Relaxed structures from a DFT study of the aqueous equilibrium [Cr(H2O)6]³⁺ + C2H7NO ⇌ [Cr(C2H7NO)(H2O)5]³⁺ + H2O; ligand, in any protonation state: ethanolamine

They can include metastable forms and fragments. Learned potentials proposed many of the starting structures.

A dissolved species (2 C, 1 Cr, 17 H, 1 N and 6 O atoms, charge +3, quartet), relaxed in B3LYP-D4 in a continuum of water:
27
pbc="F F F"
Cr 0.308 -0.681 -0.92
N -1.856 1.357 1.379
C -0.563 1.865 1.916
C 0.539 0.827 1.859
O 0.998 0.57 0.509
H -2.559 2.105 1.346
H -2.238 0.608 1.971
H -0.286 2.756 1.336
H -0.719 2.163 2.962
H 1.4 1.185 2.438
H 0.214 -0.14 2.262
O -1.294 0.273 -1.036
O 2.09 -1.708 -0.724
O -0.178 -2.01 -2.359
O 1.142 0.467 -2.349
O -0.473 -1.953 0.427
H 2.108 0.589 -2.346
H -0.878 -2.651 -2.143
H 2.431 -2.179 -1.504
H 0.137 -2.374 1.058
H -2.007 -0.192 -1.502
H -0.396 -1.643 -3.234
H 2.844 -1.237 -0.33
H 1.474 1.344 0.158
H 0.743 1.341 -2.506
H -1.241 -1.641 0.937
H -1.739 0.961 0.396

A dissolved species (2 C, 1 Cr, 17 H, 1 N and 6 O atoms, charge +3, quartet), relaxed in B3LYP-D4 in a continuum of water:
27
pbc="F F F"
Cr -0.596 -0.742 0.761
N 1.484 2.426 -1.229
C 1.78 1.182 -2.003
C 0.758 0.109 -1.668
O 0.803 -0.161 -0.288
H 1.442 2.221 -0.221
H 2.204 3.147 -1.373
H 1.757 1.435 -3.07
H 2.793 0.865 -1.723
H 1.001 -0.79 -2.264
H -0.247 0.451 -1.979
O 0.261 0.192 2.346
O -1.6 -1.72 -0.697
O 0.366 -2.486 1.126
O -2.058 -1.376 2.09
O -1.708 0.891 0.326
H -2.021 -1.173 -1.384
H -2.377 -0.745 2.757
H -2.402 1.133 0.963
H 1.333 -2.47 1.02
H 0.282 -0.287 3.193
H -1.219 1.706 0.121
H 0.579 2.835 -1.499
H 1.166 0.51 2.185
H -2.848 -1.793 1.707
H 0.181 -2.938 1.967
H -1.115 -2.423 -1.163

A dissolved species (2 C, 1 Cr, 15 H, 1 N and 5 O atoms, charge +3, quartet), relaxed in B3LYP-D4 in a continuum of water:
24
pbc="F F F"
Cr 0.223 0.351 0.508
N 0.955 -0.477 -1.22
C 0.029 -1.548 -1.682
C -1.389 -1.064 -1.483
O -1.431 -0.571 -0.108
H 1.039 0.258 -1.932
H 1.897 -0.858 -1.081
H 0.22 -2.442 -1.074
H 0.209 -1.791 -2.739
H -2.12 -1.876 -1.587
H -1.644 -0.233 -2.157
O 1.979 1.166 1.015
O -0.633 1.086 2.186
O 0.758 -1.3 1.506
O -0.282 2.011 -0.49
H -2.296 -0.183 0.118
H 1.975 1.788 1.765
H 2.538 1.563 0.323
H -1.315 1.775 2.096
H -0.953 0.452 2.852
H 1.369 -1.196 2.257
H 0.049 -1.904 1.793
H -1.22 2.134 -0.723
H 0.042 2.861 -0.144

A dissolved species (2 C, 1 Cr, 17 H, 1 N and 6 O atoms, charge +3, quartet), relaxed in B3LYP-D4 in a continuum of water:
27
pbc="F F F"
Cr -0.134 -1.09 -0.416
N -0.966 2.11 1.463
C 0.442 2.394 1.057
C 0.729 1.962 -0.369
O 1.032 0.55 -0.477
H -1.073 2.131 2.484
H -1.609 2.813 1.077
H 0.61 3.475 1.155
H 1.111 1.874 1.756
H -0.12 2.152 -1.038
H 1.605 2.505 -0.745
O 0.44 -1.448 1.491
O -1.64 -0.174 0.2
O -0.599 -0.782 -2.356
O 1.514 -2.188 -1.009
O -1.172 -2.815 -0.473
H 1.954 0.381 -0.216
H 0.951 -0.739 1.92
H -0.271 -1.684 2.112
H -2.27 0.062 -0.499
H -1.289 1.166 1.093
H -0.863 -1.561 -2.877
H 0.052 -0.294 -2.891
H 2.21 -2.356 -0.35
H 1.968 -1.92 -1.827
H -0.668 -3.642 -0.376
H -1.947 -2.881 0.111

A dissolved species with 12 outer waters (2 C, 1 Cr, 41 H, 1 N and 18 O atoms, charge +3, quartet), relaxed in B3LYP-D4 in a continuum of water:
63
pbc="F F F"
Cr 0.45 -0.515 0.793
N 0.337 1.126 -2.656
C 1.348 0.091 -3.022
C 1.443 -0.986 -1.947
O 1.647 -0.431 -0.673
H 0.738 1.792 -1.972
H 0.014 1.676 -3.478
H 1.051 -0.357 -3.98
H 2.304 0.615 -3.158
H 2.28 -1.655 -2.216
H 0.522 -1.591 -1.966
O 2.074 -0.185 2.011
O -1.174 -0.821 -0.318
O 0.698 -2.517 0.915
O -0.742 -0.597 2.469
O 0.11 1.474 0.713
H -1.792 -0.041 -0.412
H -0.293 -0.252 3.274
H -0.131 1.94 1.558
H 1.612 -2.764 1.236
H 1.835 0.254 2.87
H 0.771 2.041 0.226
H -0.501 0.707 -2.233
H 2.768 0.359 1.561
H -1.587 -0.078 2.39
H 0.035 -2.986 1.507
H -1.707 -1.657 -0.222
O -2.889 1.017 2.226
H -3.008 1.202 1.268
H -3.768 0.82 2.583
O 0.878 0.809 4.178
H 0.365 1.622 3.963
H 1.1 0.847 5.12
O 3.628 1.03 0.146
H 3.009 0.404 -0.339
H 4.533 0.761 -0.073
O -0.134 -4.211 -1.211
H 0.097 -3.897 -2.098
H 0.322 -3.595 -0.599
O 1.82 2.834 -0.779
H 2.668 2.416 -0.501
H 1.924 3.791 -0.666
O -1.204 -3.792 2.251
H -1.851 -3.644 1.524
H -1.527 -3.252 2.989
O -3.166 2.316 -2.966
H -2.419 2.422 -3.598
H -3.777 1.702 -3.401
O -2.471 1.473 -0.477
H -1.607 1.88 -0.277
H -2.729 1.785 -1.383
O -2.415 -3.18 -0.148
H -3.272 -3.338 -0.572
H -1.738 -3.669 -0.681
O -0.967 2.627 -4.694
H -1.079 2.237 -5.576
H -0.708 3.548 -4.856
O 3.188 -2.791 1.793
H 3.33 -3.348 2.574
H 3.093 -1.881 2.136
O -0.772 2.618 2.98
H -1.666 2.218 2.877
H -0.901 3.577 3.017

A dissolved species with 12 outer waters (2 C, 1 Cr, 41 H, 1 N and 18 O atoms, charge +3, quartet), relaxed in B3LYP-D4 in a continuum of water:
63
pbc="F F F"
Cr -0.131 -1.017 -0.915
N -0.789 1.696 1.43
C 0.303 2.494 0.797
C 0.664 1.957 -0.577
O 1.024 0.575 -0.533
H -0.407 0.986 2.064
H -1.431 2.299 1.988
H -0.044 3.531 0.692
H 1.169 2.481 1.471
H -0.182 2.057 -1.268
H 1.511 2.533 -0.977
O -0.036 -1.628 1.008
O -1.717 -0.039 -0.492
O -0.253 -0.541 -2.857
O 1.596 -2.062 -1.271
O -1.149 -2.695 -1.366
H 2.011 0.449 -0.324
H 0.609 -1.137 1.599
H -0.919 -1.596 1.446
H -2.233 0.227 -1.276
H -1.337 1.168 0.705
H -1.175 -0.275 -3.112
H 0.384 0.147 -3.217
H 2.124 -2.247 -0.453
H 2.228 -1.604 -1.883
H -0.648 -3.515 -1.228
H -2.083 -2.846 -0.991
O -2.479 3.434 2.902
H -3.427 3.293 2.751
H -2.375 3.366 3.865
O 0.14 0.562 4.58
H -0.778 0.269 4.467
H 0.09 1.531 4.55
O 1.558 1.09 -3.851
H 2.328 0.592 -3.485
H 1.593 1.962 -3.43
O -4.801 -1.706 -2.572
H -4.978 -2.348 -3.279
H -5.661 -1.289 -2.398
O 1.716 -0.444 2.593
H 1.199 -0.082 3.355
H 2.125 0.326 2.166
O 3.55 0.286 -0.073
H 3.83 0.946 0.611
H 3.616 -0.599 0.349
O 3.389 -0.555 -2.666
H 3.705 -0.138 -1.832
H 4.173 -0.923 -3.102
O 4.169 2.121 1.846
H 4.26 1.718 2.724
H 3.439 2.754 1.945
O -2.724 -1.33 1.563
H -2.523 -0.72 0.796
H -3.139 -0.785 2.248
O 3.154 -2.249 0.961
H 3.748 -2.971 1.218
H 2.723 -1.934 1.779
O -3.547 -3.05 -0.456
H -3.514 -2.488 0.349
H -4.085 -2.555 -1.114
O -2.833 0.157 -3.112
H -3.167 0.86 -3.689
H -3.563 -0.5 -3.021
